Relaxed point defects in Gd2Si2O7 (P-1)

Each is one defect in a periodic cell, named by the atoms that it adds and removes. Nearby atoms may have rearranged, and its site needn't be the most stable one. Unless it was free, the lattice is the bulk crystal's, which may come from another functional.

One Si vacancy (Gd24O84Si23, net moment 2 μB), relaxed in r2SCAN:
131
Lattice="6.8528 -6.7156 -0.023 6.819 0.8814 -12.1131 20.0368 -0.0144 -0.0288" pbc="T T T"
O 15.294 -5.213 -12.136
O 26.892 -1.477 -11.154
O 13.556 -1.441 -11.158
O 20.208 -1.458 -11.135
O 11.58 -3.969 -10.994
O 18.271 -3.992 -11.032
O 24.936 -3.977 -10.974
Gd 27.307 -3.781 -10.772
Gd 9.042 -0.388 -10.806
Gd 15.735 -0.394 -10.841
Gd 22.38 -0.382 -10.84
Gd 13.954 -3.757 -10.717
Gd 20.647 -3.745 -10.748
Si 12.483 -0.253 -10.738
Si 19.147 -0.265 -10.704
Si 25.865 -0.251 -10.731
O 15.986 -2.693 -10.573
O 29.311 -2.692 -10.61
O 22.642 -2.668 -10.532
O 20.301 -5.923 -9.968
Si 10.314 -3.778 -10.02
Si 17.029 -3.801 -10.027
Si 23.681 -3.777 -9.99
O 13.672 -5.969 -9.882
O 26.981 -5.958 -9.914
O 11.232 -0.736 -9.852
O 24.566 -0.71 -9.901
O 17.895 -0.748 -9.806
O 16.157 -5.107 -9.596
O 22.808 -5.098 -9.608
O 29.487 -5.113 -9.64
O 10.864 -3.3 -8.472
O 17.652 -3.343 -8.491
O 24.24 -3.315 -8.43
O 15.347 -0.885 -8.436
O 13.999 -3.292 -8.344
O 20.736 -3.328 -8.263
O 27.425 -3.343 -8.313
O 8.778 -0.935 -8.245
O 22.049 -0.925 -8.208
Gd 21.058 -5.612 -7.842
Gd 27.682 -5.606 -7.772
Gd 14.412 -5.56 -7.745
Gd 11.098 -1.067 -7.652
Gd 24.382 -0.983 -7.707
O 12.07 -5.56 -7.558
Gd 17.565 -1.131 -7.637
O 18.783 -5.628 -7.541
O 25.356 -5.65 -7.509
Si 7.803 -2.005 -7.463
Si 14.555 -2.018 -7.495
Si 21.106 -2.014 -7.415
Si 11.021 -4.402 -7.255
Si 17.774 -4.427 -7.239
Si 24.359 -4.443 -7.228
O 6.546 -1.08 -6.976
O 19.841 -1.115 -6.882
O 9.649 -5.087 -6.757
O 13.352 -1.087 -6.835
O 16.394 -5.082 -6.743
O 22.959 -5.089 -6.737
O 15.71 -2.449 -6.44
O 8.672 -2.431 -6.091
O 22.031 -2.437 -6.064
O 18.367 -3.483 -6.005
O 11.511 -3.424 -6.012
O 24.833 -3.524 -5.926
O 24.039 -0.815 -5.451
O 10.64 -0.818 -5.439
O 13.729 -4.71 -5.29
O 17.123 -0.445 -5.272
O 27.085 -4.798 -5.241
O 20.492 -4.929 -5.092
Si 9.221 -1.383 -4.921
Si 22.642 -1.392 -4.92
O 15.948 -0.715 -4.889
Si 25.871 -3.881 -4.661
Si 12.485 -3.833 -4.714
O 8.231 -0.171 -4.683
Gd 15.926 -4.435 -4.571
Si 19.245 -3.927 -4.648
O 21.637 -0.194 -4.646
Gd 9.28 -4.695 -4.522
Gd 22.706 -4.563 -4.53
Gd 12.5 -0.308 -4.351
Gd 5.969 -0.234 -4.375
Gd 19.363 -0.292 -4.31
O 11.582 -4.93 -3.887
O 19.685 -2.583 -3.872
O 6.263 -2.528 -3.855
O 12.885 -2.525 -3.876
O 24.977 -4.955 -3.793
O 18.248 -4.941 -3.847
O 9.414 -2.46 -3.666
O 22.792 -2.465 -3.662
O 15.956 -2.559 -3.472
O 17.65 -0.798 -2.515
O 4.179 -0.693 -2.52
O 10.923 -0.718 -2.542
O 15.784 -5.123 -2.407
O 22.481 -5.119 -2.412
O 13.581 -0.039 -2.376
O 9.121 -5.051 -2.33
O 20.172 0.037 -2.283
O 6.732 0.066 -2.246
Si 16.673 -2.064 -2.102
Si 10.04 -2.032 -2.131
Si 23.379 -2.025 -2.102
O 4.377 -3.14 -1.564
O 11.082 -3.141 -1.59
Si 14.563 -5.603 -1.491
Si 21.23 -5.636 -1.523
O 17.721 -3.165 -1.489
Si 7.892 -5.594 -1.444
Gd 6.419 -2.109 -1.434
Gd 13.14 -2.117 -1.444
Gd 19.734 -2.132 -1.432
Gd 24.623 -5.463 -1.319
Gd 11.275 -5.433 -1.31
Gd 17.837 -5.424 -1.279
O 20.104 -4.5 -1.114
O 22.12 -1.884 -1.117
O 8.792 -1.848 -1.131
O 6.785 -4.439 -1.026
O 13.49 -4.426 -1.034
O 15.511 -1.806 -0.991
O 15.193 -6.075 -0.069
O 21.807 -6.078 -0.075
O 5.125 -0.614 -0.051
O 11.815 -0.597 -0.024
O 18.591 -0.546 -0.046
